Relaxed structures: R-3m GeSb2Te4(0001) on R-3m CdCN2(01-12)

5 cells of GeSb2Te4(0001) on 4 of CdCN2(01-12), with [10-10] along [2-1-10]; the film is strained by −1.0% and −4.2% in the plane and +2.8% along its normal. The learned potential PET-MAD placed the film on the substrate, for up to three pairs of terminations. DFT then relaxed up to 6 Å on each side of the interface, with the rest of the substrate held and the rest of the film rigid, and the same atoms of each slab alone.

The strained slab of R-3m GeSb2Te4(0001) alone (10 Ge, 20 Sb and 40 Te atoms), relaxed in r2SCAN+rVV10:
70
Lattice="-7.0657 0 0 -3.5329 -10.5452 0 0 0 38.4" pbc="T T F"
Te -3.526 -8.564 6.627
Te -7.058 -6.455 6.628
Te -3.526 -4.346 6.628
Te -7.059 -2.237 6.627
Te -3.526 -0.128 6.628
Sb -8.209 -8.568 8.366
Sb -4.677 -6.459 8.366
Sb -8.209 -4.35 8.366
Sb -4.677 -2.241 8.366
Sb -1.143 -0.132 8.366
Te -5.818 -8.562 10.428
Te -2.286 -6.453 10.429
Te -5.818 -4.345 10.428
Te -2.285 -2.235 10.428
Te -5.819 -0.127 10.429
Ge -3.425 -8.569 12.137
Ge -6.958 -6.46 12.137
Ge -3.425 -4.351 12.137
Ge -6.958 -2.242 12.137
Ge -3.425 -0.133 12.137
Te -8.126 -8.565 13.866
Te -4.593 -6.456 13.866
Te -8.126 -4.347 13.866
Te -4.593 -2.238 13.866
Te -1.061 -0.129 13.866
Sb -5.762 -8.57 15.927
Sb -2.229 -6.461 15.927
Sb -5.762 -4.352 15.927
Sb -2.229 -2.243 15.927
Sb -5.762 -0.134 15.927
Te -3.387 -8.566 17.674
Te -6.92 -6.457 17.674
Te -3.387 -4.348 17.674
Te -6.92 -2.239 17.674
Te -3.387 -0.13 17.674
Te -8.173 -8.566 20.733
Te -4.64 -6.457 20.733
Te -8.173 -4.348 20.733
Te -4.64 -2.239 20.733
Te -1.107 -0.13 20.733
Sb -5.797 -8.566 22.481
Sb -2.264 -6.457 22.481
Sb -5.797 -4.348 22.481
Sb -2.264 -2.239 22.481
Sb -5.797 -0.13 22.481
Te -3.438 -8.566 24.545
Te -6.971 -6.457 24.545
Te -3.438 -4.348 24.545
Te -6.971 -2.239 24.545
Te -3.438 -0.13 24.545
Ge -8.135 -8.569 26.276
Ge -4.602 -6.46 26.276
Ge -8.135 -4.351 26.276
Ge -4.602 -2.242 26.276
Ge -1.07 -0.133 26.276
Te -5.745 -8.564 27.97
Te -2.212 -6.455 27.97
Te -5.745 -4.346 27.97
Te -2.212 -2.237 27.97
Te -5.744 -0.128 27.97
Sb -3.353 -8.568 30.034
Sb -6.886 -6.459 30.034
Sb -3.353 -4.35 30.034
Sb -6.886 -2.241 30.034
Sb -3.353 -0.132 30.034
Te -8.037 -8.565 31.778
Te -4.505 -6.456 31.778
Te -8.037 -4.347 31.778
Te -4.505 -2.238 31.778
Te -0.972 -0.129 31.778
